Relaxed point defects in GaInO3 (Pnma)

Each is one defect in a periodic cell, named by the atoms that it adds and removes. Nearby atoms may have rearranged, and its site needn't be the most stable one. Unless it was free, the lattice is the bulk crystal's, which may come from another functional.

One O vacancy (Ga24In24O71, charge +2), loosely relaxed in r2SCAN:
119
Lattice="6.022 -9.6817 0 6.022 9.6817 0 0 0 12.6678" pbc="T T T"
O 8.371 -5.589 1.007
O 2.349 -2.479 1.006
O 8.424 -2.386 1.011
O 8.424 4 1.012
O 5.281 -5.619 1.067
O 5.212 -2.401 1.085
O 2.533 0.807 1.095
O 8.552 0.807 1.135
O 11.378 0.807 1.089
O 5.212 4.015 1.085
O 5.281 7.233 1.066
In 3.888 -4.065 1.194
In 10.031 -0.812 1.152
In 10.031 2.427 1.152
In 3.889 5.678 1.194
In 3.77 -0.928 1.258
In 3.772 2.542 1.259
Ga 6.819 -5.606 2.043
Ga 6.826 -2.397 1.968
Ga 6.825 4.011 1.969
Ga 6.819 7.221 2.043
Ga 0.876 0.808 2.056
Ga 7.537 0.807 2.661
O 6.7 -0.805 2.925
O 6.699 2.419 2.926
O 6.909 -7.242 2.96
O 6.843 -3.989 2.96
O 0.888 -0.825 2.96
O 6.842 5.605 2.96
O 3.851 -4.039 3.344
O 9.918 -0.816 3.313
O 9.918 2.43 3.313
O 3.851 5.654 3.344
O 3.866 -0.798 3.361
O 3.865 2.411 3.362
Ga 9.983 0.807 4.237
Ga 3.82 -5.65 4.298
Ga 3.816 -2.442 4.307
Ga 9.842 -2.418 4.299
Ga 3.82 0.806 4.339
Ga 3.817 4.056 4.308
O 8.131 0.807 4.591
In 6.921 -7.245 5.132
In 6.901 -4.029 5.121
In 6.824 -0.851 5.133
In 0.899 -0.821 5.133
In 6.825 2.466 5.134
In 6.902 5.643 5.121
O 8.253 -5.633 5.201
O 2.23 -2.434 5.201
O 8.237 -2.39 5.178
O 2.225 0.807 5.211
O 8.238 4.005 5.176
O 5.395 -5.651 5.303
O 5.368 -2.441 5.334
O 5.396 0.808 5.33
O 11.443 0.808 5.322
O 5.368 4.055 5.334
O 5.395 7.266 5.304
O 6.629 -7.258 7.346
O 6.62 -4.027 7.348
O 0.606 -0.808 7.346
O 6.645 -0.784 7.326
O 6.646 2.399 7.327
O 6.62 5.642 7.347
O 3.781 -0.805 7.443
O 9.774 -0.778 7.398
O 3.781 2.421 7.442
O 9.775 2.395 7.398
In 5.102 -5.657 7.535
O 3.766 -4.042 7.461
O 3.765 5.657 7.463
In 5.101 7.272 7.535
In 5.108 -2.426 7.574
In 5.119 0.807 7.587
In 11.156 0.808 7.564
In 5.11 4.042 7.574
Ga 2.188 -0.808 8.346
Ga 2.189 2.425 8.344
Ga 8.193 -4.022 8.361
Ga 8.212 -0.795 8.361
Ga 8.215 2.413 8.362
Ga 8.194 5.638 8.36
O 8.181 -5.647 9.298
O 2.159 -2.419 9.297
O 8.161 -2.402 9.309
O 2.164 0.809 9.29
O 8.163 0.808 9.327
O 8.162 4.019 9.309
O 5.166 -5.654 9.697
O 5.159 -2.403 9.727
O 5.155 0.806 9.743
O 11.202 0.808 9.702
O 5.159 4.014 9.726
O 5.165 7.267 9.696
Ga 5.223 -7.263 10.643
Ga 5.191 -4.038 10.647
Ga 11.243 -0.806 10.64
Ga 5.191 5.649 10.644
Ga 5.215 -0.808 10.687
Ga 5.215 2.421 10.687
In 8.123 -5.628 11.435
In 2.099 -2.44 11.434
In 2.14 0.807 11.429
O 6.782 -4.018 11.547
In 8.125 -2.403 11.456
In 8.143 0.807 11.493
In 8.125 4.017 11.457
O 6.781 5.631 11.546
O 6.816 -7.269 11.562
O 3.61 -4.039 11.647
O 0.792 -0.799 11.559
O 6.775 -0.779 11.647
O 9.657 -0.791 11.646
O 6.776 2.393 11.647
O 9.657 2.405 11.647
O 3.61 5.653 11.646
O 3.65 -0.781 11.734
O 3.651 2.394 11.734

One O vacancy (Ga24In24O71, charge +1, atomic moments summing to 0.7 μB), loosely relaxed in r2SCAN:
119
Lattice="6.022 -9.6817 0 6.022 9.6817 0 0 0 12.6678" pbc="T T T"
O 8.438 -5.677 1.028
O 2.418 -2.389 1.028
O 8.44 -2.414 1.011
O 2.382 0.807 1.008
O 8.44 4.028 1.012
O 5.288 -5.607 1.087
O 5.248 -2.393 1.073
O 8.528 0.807 1.138
O 11.324 0.807 1.097
O 5.246 4.009 1.072
O 5.289 7.221 1.088
In 3.906 -4.015 1.204
In 3.933 -0.762 1.233
In 10.018 -0.832 1.16
In 3.932 2.378 1.233
In 10.018 2.445 1.16
In 3.906 5.629 1.203
Ga 6.861 -5.643 2.025
Ga 6.843 -2.422 1.971
Ga 0.836 0.807 2.046
Ga 6.841 4.038 1.97
Ga 6.863 7.259 2.025
Ga 7.494 0.809 2.651
O 6.719 -0.833 2.944
O 6.718 2.449 2.944
O 6.859 -7.256 2.985
O 6.872 -4.02 2.954
O 0.838 -0.811 2.986
O 6.873 5.636 2.954
O 9.904 -0.822 3.321
O 9.904 2.437 3.32
O 3.86 -4.034 3.357
O 3.84 -0.801 3.389
O 3.839 2.417 3.389
O 3.859 5.65 3.357
Ga 9.968 0.808 4.229
Ga 3.818 -5.645 4.3
Ga 3.803 -2.432 4.312
Ga 9.839 -2.421 4.302
Ga 3.806 0.808 4.341
Ga 3.802 4.049 4.311
O 8.116 0.808 4.589
In 6.917 -7.249 5.136
In 6.894 -4.033 5.114
In 6.823 -0.856 5.136
In 0.894 -0.818 5.137
In 6.823 2.472 5.136
In 6.895 5.647 5.114
O 8.247 -5.63 5.228
O 2.225 -2.436 5.229
O 8.236 -2.397 5.187
O 2.22 0.807 5.247
O 8.237 4.012 5.186
O 5.387 -5.653 5.314
O 5.365 -2.446 5.338
O 5.394 0.808 5.333
O 11.423 0.807 5.327
O 5.364 4.062 5.336
O 5.387 7.267 5.315
O 6.618 -4.03 7.349
O 6.644 -0.787 7.326
O 6.644 2.401 7.326
O 6.619 5.644 7.348
O 6.622 -7.258 7.354
O 0.6 -0.81 7.355
O 9.767 -0.781 7.396
O 9.767 2.395 7.396
In 5.097 -5.657 7.534
O 3.759 -4.043 7.456
O 3.776 -0.812 7.454
O 3.776 2.426 7.452
O 3.758 5.657 7.457
In 5.097 7.271 7.534
In 5.108 -2.433 7.571
In 5.11 0.807 7.569
In 11.15 0.807 7.56
In 5.108 4.047 7.569
Ga 8.19 -4.029 8.363
Ga 2.182 -0.813 8.36
Ga 8.208 -0.797 8.364
Ga 2.182 2.427 8.358
Ga 8.209 2.413 8.364
Ga 8.191 5.643 8.362
O 8.177 -5.645 9.308
O 2.155 -2.424 9.308
O 8.164 -2.406 9.306
O 2.151 0.808 9.292
O 8.168 0.808 9.325
O 8.164 4.021 9.306
O 5.15 -5.653 9.689
O 5.176 -2.419 9.717
O 5.182 0.807 9.71
O 11.179 0.806 9.694
O 5.176 4.032 9.714
O 5.15 7.265 9.689
Ga 5.205 -7.262 10.636
Ga 11.226 -0.808 10.634
Ga 5.202 -4.045 10.654
Ga 5.209 -0.808 10.659
Ga 5.211 2.422 10.657
Ga 5.203 5.656 10.652
In 2.109 0.807 11.445
O 6.79 -7.259 11.543
In 8.147 -5.653 11.467
O 6.796 -4.038 11.549
In 2.124 -2.416 11.468
In 8.13 -2.418 11.457
O 0.768 -0.81 11.541
In 8.133 0.807 11.5
In 8.132 4.031 11.457
O 6.796 5.651 11.549
O 6.78 -0.792 11.609
O 9.645 -0.795 11.648
O 6.78 2.406 11.608
O 9.645 2.408 11.648
O 3.622 5.652 11.649
O 3.621 -4.038 11.65
O 3.636 -0.784 11.665
O 3.638 2.398 11.665

One Ga vacancy (Ga23In24O72, charge -3), relaxed in r2SCAN:
119
Lattice="6.022 -9.6817 0 6.022 9.6817 0 0 0 12.6678" pbc="T T T"
O 11.228 0.806 0.629
O 8.409 -5.602 0.998
O 2.387 -2.467 0.999
O 8.44 -2.385 1.006
O 2.526 0.807 0.99
O 8.419 0.806 1.014
O 8.44 3.997 1.007
O 5.271 -5.574 1.053
O 5.228 -2.382 1.129
O 5.294 0.806 1.124
O 5.228 3.995 1.13
O 5.27 7.187 1.053
In 3.892 -4.024 1.218
In 3.854 -0.771 1.239
In 10.092 -0.766 1.187
In 3.855 2.384 1.239
In 10.094 2.378 1.187
In 3.892 5.637 1.216
Ga 6.837 -5.618 2.043
Ga 6.848 -2.368 1.989
Ga 6.868 0.805 2.017
Ga 6.848 3.981 1.99
Ga 6.836 7.231 2.043
O 6.883 -3.953 2.959
O 6.87 -0.794 2.993
O 6.869 2.405 2.992
O 6.882 5.566 2.959
O 6.769 -7.052 3.07
O 0.751 -1.018 3.071
O 9.844 2.419 3.35
O 3.866 -4.033 3.385
O 3.872 -0.821 3.418
O 9.844 -0.807 3.35
O 3.871 2.434 3.417
O 3.866 5.646 3.384
Ga 3.836 -5.661 4.311
Ga 9.858 -2.409 4.311
Ga 3.793 0.806 4.326
Ga 9.876 0.806 4.292
Ga 3.816 -2.43 4.355
Ga 3.815 4.043 4.353
In 6.93 -7.259 5.064
In 6.912 -4.041 5.095
In 0.909 -0.811 5.066
In 6.921 -0.804 5.125
In 6.921 2.416 5.123
In 6.913 5.653 5.095
O 8.267 -2.418 5.231
O 8.278 0.806 5.22
O 8.267 4.03 5.231
O 8.291 -5.613 5.326
O 2.269 -2.456 5.328
O 5.41 -2.419 5.341
O 2.259 0.806 5.319
O 5.399 0.806 5.333
O 11.412 0.806 5.345
O 5.41 4.031 5.339
O 5.378 -5.616 5.36
O 5.378 7.228 5.361
O 6.64 -4.022 7.342
O 6.64 5.633 7.342
O 6.645 -7.263 7.35
O 0.624 -0.807 7.352
O 6.647 -0.802 7.353
O 6.646 2.414 7.352
In 5.147 -5.655 7.543
O 3.8 -4.04 7.467
O 3.79 -0.806 7.498
O 9.806 -0.806 7.471
In 5.13 0.806 7.55
In 11.165 0.806 7.53
O 3.79 2.418 7.495
O 9.806 2.418 7.471
O 3.8 5.652 7.466
In 5.148 7.267 7.544
In 5.135 -2.421 7.555
In 5.135 4.032 7.552
Ga 8.217 -4.035 8.332
Ga 8.217 5.644 8.333
Ga 2.183 -0.788 8.392
Ga 8.218 -0.804 8.372
Ga 2.183 2.398 8.387
Ga 8.217 2.415 8.372
O 8.176 -5.637 9.279
O 2.155 -2.436 9.281
O 8.161 -2.429 9.287
O 8.164 0.806 9.316
O 8.161 4.039 9.288
O 2.143 0.807 9.358
O 5.161 -5.642 9.686
O 5.175 -2.421 9.698
O 5.183 0.809 9.696
O 11.172 0.808 9.683
O 5.174 4.036 9.696
O 5.162 7.258 9.687
Ga 5.182 -7.27 10.647
Ga 5.205 -4.039 10.639
Ga 11.204 -0.794 10.647
Ga 5.205 5.653 10.636
Ga 5.181 -0.801 10.655
Ga 5.181 2.418 10.656
In 8.16 -5.636 11.445
In 2.138 -2.434 11.447
O 6.798 -7.208 11.463
O 6.798 -4.025 11.531
In 8.136 -2.415 11.458
O 0.777 -0.86 11.462
O 6.781 -0.806 11.535
In 8.146 0.807 11.503
O 6.78 2.419 11.535
In 8.136 4.029 11.46
O 6.797 5.638 11.53
O 3.63 -4.04 11.634
O 3.611 -0.841 11.622
O 9.6 -0.849 11.568
In 2.019 0.807 11.636
O 3.611 2.454 11.622
O 9.6 2.462 11.568
O 3.631 5.653 11.632

One Ga vacancy (Ga23In24O72, charge -2, atomic moments summing to 0.8 μB), loosely relaxed in r2SCAN:
119
Lattice="6.022 -9.6817 0 6.022 9.6817 0 0 0 12.6678" pbc="T T T"
O 8.401 -5.61 0.993
O 2.38 -2.458 0.992
O 8.423 -2.401 1.005
O 2.531 0.806 0.952
O 8.469 0.805 1.028
O 11.323 0.812 0.986
O 8.422 4.014 1.004
O 5.248 -5.587 1.067
O 5.227 -2.378 1.117
O 5.313 0.806 1.096
O 5.225 3.991 1.118
O 5.251 7.2 1.061
In 3.89 -4.005 1.216
In 3.857 -0.767 1.227
In 10.005 -0.828 1.245
In 3.855 2.38 1.23
In 9.995 2.444 1.245
In 3.889 5.62 1.217
Ga 6.829 -5.64 2.034
Ga 6.832 -2.387 1.995
Ga 6.873 0.802 2.01
Ga 6.831 3.996 1.995
Ga 6.829 7.249 2.033
O 6.766 -7.114 3.025
O 6.871 -3.978 2.952
O 0.732 -0.97 3.034
O 6.889 -0.799 2.976
O 6.893 2.407 2.974
O 6.872 5.586 2.952
O 3.856 -4.031 3.378
O 3.875 -0.816 3.399
O 9.832 -0.812 3.374
O 3.879 2.431 3.401
O 9.838 2.425 3.377
O 3.859 5.646 3.379
Ga 3.823 -5.644 4.328
Ga 3.81 -2.421 4.339
Ga 9.846 -2.423 4.329
Ga 3.787 0.808 4.315
Ga 9.857 0.805 4.31
Ga 3.811 4.037 4.341
In 6.91 -7.268 5.042
In 0.892 -0.803 5.048
In 6.907 -4.041 5.096
In 6.907 -0.806 5.118
In 6.907 2.418 5.116
In 6.906 5.656 5.095
O 8.254 -2.42 5.235
O 8.261 0.807 5.226
O 8.253 4.033 5.234
O 8.27 -5.629 5.285
O 2.253 -2.442 5.294
O 5.402 -2.42 5.331
O 2.248 0.807 5.296
O 5.393 0.807 5.324
O 11.403 0.807 5.338
O 5.402 4.033 5.331
O 5.38 -5.619 5.35
O 5.378 7.231 5.354
O 6.641 -7.26 7.339
O 6.639 -4.022 7.346
O 0.619 -0.809 7.339
O 6.638 5.634 7.346
O 6.641 -0.802 7.351
O 6.641 2.415 7.351
In 5.145 -5.652 7.537
O 3.791 -4.04 7.462
In 5.129 -2.422 7.545
O 3.788 -0.807 7.487
O 9.807 -0.806 7.466
In 5.125 0.807 7.546
In 11.166 0.806 7.522
O 3.787 2.421 7.488
O 9.807 2.419 7.463
In 5.13 4.035 7.547
O 3.789 5.651 7.462
In 5.143 7.264 7.537
Ga 8.214 -4.032 8.344
Ga 8.214 5.642 8.342
Ga 2.181 -0.793 8.369
Ga 8.215 -0.801 8.359
Ga 2.18 2.405 8.37
Ga 8.216 2.414 8.358
O 8.167 -5.641 9.286
O 2.147 -2.43 9.284
O 8.183 -2.417 9.299
O 2.142 0.806 9.337
O 8.183 0.807 9.315
O 8.182 4.029 9.297
O 5.157 -5.64 9.688
O 5.188 -2.423 9.691
O 5.201 0.809 9.699
O 11.169 0.807 9.678
O 5.187 4.038 9.693
O 5.156 7.253 9.688
Ga 5.202 -7.26 10.618
Ga 5.212 -4.031 10.642
Ga 5.204 -0.807 10.645
Ga 11.225 -0.808 10.617
Ga 5.204 2.423 10.649
Ga 5.211 5.645 10.644
In 8.148 -5.645 11.448
In 2.127 -2.423 11.446
O 6.786 -7.239 11.501
O 6.806 -4.021 11.532
In 8.164 -2.416 11.458
O 0.765 -0.828 11.5
O 6.812 -0.809 11.529
In 8.155 0.807 11.486
O 6.812 2.423 11.532
In 8.164 4.03 11.455
O 6.806 5.635 11.532
O 3.634 -4.043 11.635
O 3.627 -0.852 11.605
In 2.086 0.807 11.573
O 3.627 2.465 11.608
O 3.633 5.656 11.636
O 9.675 -0.796 11.66
O 9.673 2.41 11.659

One In vacancy (Ga24In23O72, charge -3), loosely relaxed in r2SCAN:
119
Lattice="6.022 -9.6817 0 6.022 9.6817 0 0 0 12.6678" pbc="T T T"
O 8.405 -5.631 1.048
O 2.383 -2.438 1.049
O 8.393 -2.423 1.01
O 8.415 0.807 1.011
O 8.393 4.036 1.01
In 3.887 -0.775 1.126
O 5.305 0.806 1.103
In 3.888 2.388 1.127
O 5.184 -5.6 1.196
In 3.857 -4.001 1.196
O 5.239 -2.42 1.161
In 9.918 -0.821 1.189
O 11.208 0.806 1.199
In 9.918 2.434 1.19
O 5.239 4.034 1.162
In 3.856 5.614 1.197
O 5.184 7.213 1.198
O 2.524 0.807 1.307
Ga 0.838 0.806 1.918
Ga 6.818 -5.657 2
Ga 6.83 -2.423 2.026
Ga 6.856 0.806 2.023
Ga 6.831 4.036 2.026
Ga 6.818 7.268 2.002
O 6.811 -7.26 2.951
O 6.886 -4.036 2.974
O 0.789 -0.809 2.951
O 6.907 -0.809 2.977
O 6.908 2.421 2.977
O 6.887 5.649 2.976
O 3.924 2.441 3.35
O 3.853 -4.032 3.377
O 3.924 -0.827 3.35
O 9.85 -0.813 3.371
O 9.851 2.426 3.371
O 3.852 5.645 3.378
Ga 3.821 0.807 4.237
Ga 3.823 -5.645 4.308
Ga 3.833 -2.413 4.302
Ga 9.845 -2.423 4.31
Ga 9.848 0.806 4.301
Ga 3.833 4.026 4.301
In 6.899 -7.269 5.087
In 6.915 -4.046 5.115
In 0.877 -0.8 5.088
In 6.903 -0.807 5.116
In 6.904 2.42 5.116
In 6.915 5.659 5.117
O 8.258 -5.661 5.198
O 2.237 -2.407 5.199
O 8.254 -2.424 5.223
O 2.239 0.807 5.165
O 8.254 0.807 5.214
O 8.255 4.038 5.222
O 5.397 -5.643 5.312
O 5.409 -2.432 5.318
O 5.392 0.807 5.299
O 11.415 0.807 5.316
O 5.409 4.045 5.318
O 5.397 7.256 5.313
O 6.639 -7.248 7.307
O 6.648 -4.045 7.333
O 0.618 -0.82 7.308
O 6.645 -0.805 7.33
O 6.646 2.42 7.33
O 6.649 5.659 7.335
O 3.788 -4.041 7.432
O 3.79 -0.824 7.426
O 9.813 -0.794 7.415
O 3.789 2.439 7.426
O 9.812 2.408 7.416
O 3.787 5.655 7.432
In 5.138 -2.428 7.547
In 5.109 0.808 7.54
In 5.138 4.041 7.548
In 5.138 -5.66 7.565
In 11.19 0.807 7.588
In 5.138 7.274 7.565
Ga 8.228 -0.806 8.332
Ga 8.228 2.421 8.334
Ga 8.22 -4.059 8.353
Ga 2.195 -0.759 8.363
Ga 2.194 2.374 8.362
Ga 8.223 5.675 8.353
O 2.098 0.807 9.247
O 8.177 -5.669 9.277
O 2.156 -2.397 9.278
O 8.202 -2.427 9.259
O 8.194 0.807 9.264
O 8.203 4.042 9.259
O 5.166 -5.674 9.699
O 5.224 -2.447 9.668
O 5.222 0.806 9.673
O 11.15 0.806 9.727
O 5.224 4.062 9.67
O 5.166 7.287 9.699
Ga 5.195 -0.815 10.641
Ga 5.195 2.428 10.64
Ga 5.27 -7.284 10.732
Ga 5.215 -4.052 10.653
Ga 11.292 -0.785 10.731
Ga 5.216 5.667 10.656
In 8.152 -2.452 11.426
In 8.151 0.807 11.432
In 8.153 4.065 11.427
In 8.115 -5.815 11.452
O 6.831 -4.072 11.511
In 2.094 -2.252 11.452
O 6.83 -0.82 11.489
O 6.83 2.434 11.488
O 6.832 5.685 11.513
O 3.628 -4.026 11.635
O 9.627 -0.814 11.648
O 9.628 2.427 11.648
O 3.628 5.639 11.636
O 3.74 -0.96 11.692
O 3.74 2.574 11.692
O 6.647 -7.174 11.841
O 0.623 -0.897 11.843

One In vacancy (Ga24In23O72, charge -2, atomic moments summing to 0.8 μB), loosely relaxed in r2SCAN:
119
Lattice="6.022 -9.6817 0 6.022 9.6817 0 0 0 12.6678" pbc="T T T"
O 8.399 -5.632 1.026
O 2.377 -2.437 1.026
O 8.402 -2.427 1.011
O 8.413 0.806 1.011
O 8.402 4.04 1.012
O 5.223 -5.624 1.116
O 5.242 -2.419 1.146
In 3.882 -0.773 1.134
O 5.3 0.806 1.1
In 3.883 2.385 1.136
O 5.242 4.032 1.148
O 5.224 7.237 1.115
In 3.877 -4.009 1.191
In 9.912 -0.817 1.207
O 11.219 0.806 1.189
In 9.913 2.43 1.207
In 3.877 5.623 1.192
O 2.497 0.806 1.286
Ga 6.824 -5.649 2.008
Ga 6.831 -2.421 2.025
Ga 0.832 0.806 1.966
Ga 6.849 0.806 2.027
Ga 6.832 4.034 2.026
Ga 6.825 7.261 2.009
O 6.807 -7.248 2.961
O 6.876 -4.035 2.971
O 0.786 -0.821 2.961
O 6.908 -0.81 2.975
O 6.909 2.422 2.975
O 6.876 5.648 2.973
O 3.919 -0.826 3.347
O 3.92 2.44 3.348
O 3.864 -4.038 3.362
O 9.859 -0.817 3.372
O 9.859 2.428 3.372
O 3.864 5.652 3.364
Ga 3.828 0.807 4.243
Ga 3.826 -5.643 4.314
Ga 3.839 -2.417 4.295
Ga 9.847 -2.425 4.316
Ga 9.851 0.805 4.302
Ga 3.839 4.03 4.297
In 6.909 -7.265 5.096
In 6.916 -4.043 5.118
In 0.887 -0.805 5.097
In 6.909 -0.807 5.118
In 6.91 2.42 5.118
In 6.916 5.656 5.12
O 8.264 -5.653 5.193
O 2.243 -2.416 5.193
O 8.258 -2.426 5.225
O 2.242 0.806 5.163
O 8.26 0.806 5.214
O 8.259 4.039 5.225
O 5.399 -5.641 5.317
O 5.41 -2.432 5.318
O 5.399 0.807 5.299
O 11.421 0.806 5.308
O 5.411 4.045 5.319
O 5.399 7.254 5.319
O 6.638 -7.249 7.312
O 6.647 -4.045 7.342
O 0.617 -0.819 7.313
O 6.646 -0.807 7.335
O 6.647 2.421 7.335
O 6.648 5.659 7.344
O 3.791 -0.821 7.435
O 9.813 -0.797 7.441
O 3.79 2.435 7.436
O 9.814 2.411 7.439
O 3.79 -4.04 7.453
In 5.138 -2.426 7.547
In 5.115 0.807 7.539
In 5.138 4.039 7.548
O 3.789 5.654 7.454
In 5.138 -5.658 7.556
In 11.185 0.806 7.557
In 5.138 7.272 7.558
Ga 8.221 -0.807 8.346
Ga 8.222 2.422 8.345
Ga 8.218 -4.06 8.36
Ga 2.195 -0.755 8.361
Ga 2.194 2.368 8.361
Ga 8.22 5.675 8.361
O 8.168 -5.676 9.286
O 2.147 -2.391 9.288
O 8.202 -2.43 9.277
O 2.082 0.806 9.26
O 8.2 0.808 9.283
O 8.202 4.045 9.276
O 5.181 -5.68 9.708
O 5.22 -2.448 9.677
O 5.226 0.807 9.677
O 11.168 0.808 9.714
O 5.22 4.062 9.679
O 5.182 7.295 9.709
Ga 5.186 -0.812 10.64
Ga 5.185 2.425 10.641
Ga 5.207 -7.285 10.69
Ga 5.216 -4.051 10.651
Ga 11.227 -0.78 10.69
Ga 5.217 5.665 10.652
In 8.158 -5.794 11.443
In 8.136 -2.456 11.437
In 2.138 -2.275 11.443
In 8.119 0.807 11.444
In 8.137 4.07 11.438
O 6.831 -4.105 11.516
O 6.816 -0.83 11.501
O 6.815 2.444 11.501
O 6.832 5.719 11.517
O 3.631 -4.034 11.633
O 3.631 5.647 11.633
O 3.719 -0.935 11.687
O 9.62 -0.808 11.653
O 9.621 2.422 11.653
O 3.718 2.548 11.689
O 6.639 -7.224 11.811
O 0.616 -0.843 11.813

One interstitial O atom (Ga24In24O73, charge -2), loosely relaxed in r2SCAN:
121
Lattice="6.022 -9.6817 0 6.022 9.6817 0 0 0 12.6678" pbc="T T T"
O 8.403 -5.647 0.938
O 2.352 -2.415 1.022
O 8.455 -2.414 1.011
O 8.406 0.823 0.998
O 2.341 0.854 1.004
O 8.409 4.035 1.006
O 5.233 -5.728 1.089
O 5.203 0.798 1.133
O 11.238 0.81 1.113
O 5.237 4.029 1.115
O 5.246 7.272 1.107
In 3.97 -4.042 1.195
In 9.892 -0.808 1.225
In 3.884 2.431 1.237
In 3.9 5.657 1.19
In 3.786 -0.753 1.306
In 9.868 2.409 1.268
Ga 6.698 -2.547 1.768
Ga 6.834 -5.667 1.969
Ga 0.773 0.81 2.021
Ga 6.824 0.777 1.985
Ga 6.84 4.034 2.003
Ga 6.814 7.251 2.038
O 4.844 -2.365 2.125
O 6.923 -0.868 2.832
O 6.891 -4.075 2.914
O 6.874 2.408 2.942
O 6.888 -7.262 2.965
O 0.795 -0.799 2.964
O 6.806 5.63 2.972
O 3.849 5.664 3.348
O 3.704 -4.225 3.369
O 9.892 -0.806 3.381
O 3.627 -0.611 3.445
O 9.894 2.38 3.432
O 3.845 2.477 3.398
Ga 3.943 -2.431 4.009
Ga 9.863 -2.418 4.309
Ga 3.814 4.086 4.333
Ga 3.805 -5.707 4.415
Ga 9.847 0.771 4.37
Ga 3.771 0.911 4.424
In 6.893 -0.836 4.99
In 6.86 -7.229 5.123
In 6.916 -4.022 5.113
O 2.316 -2.434 5.055
In 0.975 -0.821 5.113
In 6.869 2.417 5.106
In 6.977 5.657 5.131
O 8.245 -5.632 5.235
O 5.41 -2.434 5.234
O 8.273 -2.419 5.215
O 8.222 0.788 5.209
O 5.418 0.804 5.291
O 11.447 0.795 5.328
O 8.238 3.978 5.331
O 5.39 4.075 5.33
O 5.421 7.253 5.315
O 5.405 -5.633 5.382
O 2.201 0.882 5.368
O 0.645 -0.839 7.339
O 6.654 -0.815 7.287
O 9.84 -0.74 7.341
O 3.832 2.349 7.283
O 6.631 2.443 7.341
O 6.641 -7.252 7.377
O 6.648 -4.014 7.429
O 3.812 -0.816 7.437
O 6.633 5.665 7.352
O 3.783 -4.027 7.451
In 5.199 0.782 7.541
O 9.856 2.45 7.457
In 5.078 7.262 7.539
In 5.143 -2.426 7.558
In 11.209 0.82 7.564
In 5.053 4.054 7.558
O 3.717 5.673 7.609
In 5.166 -5.611 7.679
Ga 2.268 2.318 8.24
Ga 2.221 -0.854 8.339
Ga 8.253 -0.739 8.264
Ga 8.231 2.467 8.298
Ga 8.215 5.653 8.356
Ga 8.116 -4.015 8.659
O 8.182 0.86 9.239
O 2.438 3.836 9.215
O 2.188 -2.432 9.322
O 8.354 -2.216 9.311
O 2.188 0.756 9.271
O 8.188 4.044 9.288
O 5.162 0.821 9.698
O 11.199 0.829 9.728
O 5.245 4.038 9.707
O 5.253 7.288 9.698
O 5.115 -5.579 9.84
O 5.162 -2.372 9.758
O 7.214 -4.1 10.49
Ga 5.258 2.428 10.649
Ga 5.236 5.67 10.634
Ga 5.225 -7.224 10.685
Ga 5.213 -0.774 10.691
Ga 11.225 -0.798 10.667
Ga 5.368 -3.905 10.902
In 8.268 -5.692 11.353
In 2.141 0.808 11.429
In 8.205 0.823 11.402
In 8.189 4.047 11.44
O 6.847 -7.238 11.534
In 2.129 -2.418 11.478
In 8.041 -2.419 11.492
O 0.79 -0.791 11.55
O 6.806 -0.706 11.582
O 6.84 2.429 11.553
O 6.812 5.645 11.559
O 3.671 5.654 11.647
O 3.618 -4.021 11.684
O 3.646 -0.799 11.727
O 9.657 -0.802 11.665
O 3.689 2.38 11.664
O 9.667 2.414 11.675
O 6.089 -3.234 12.647
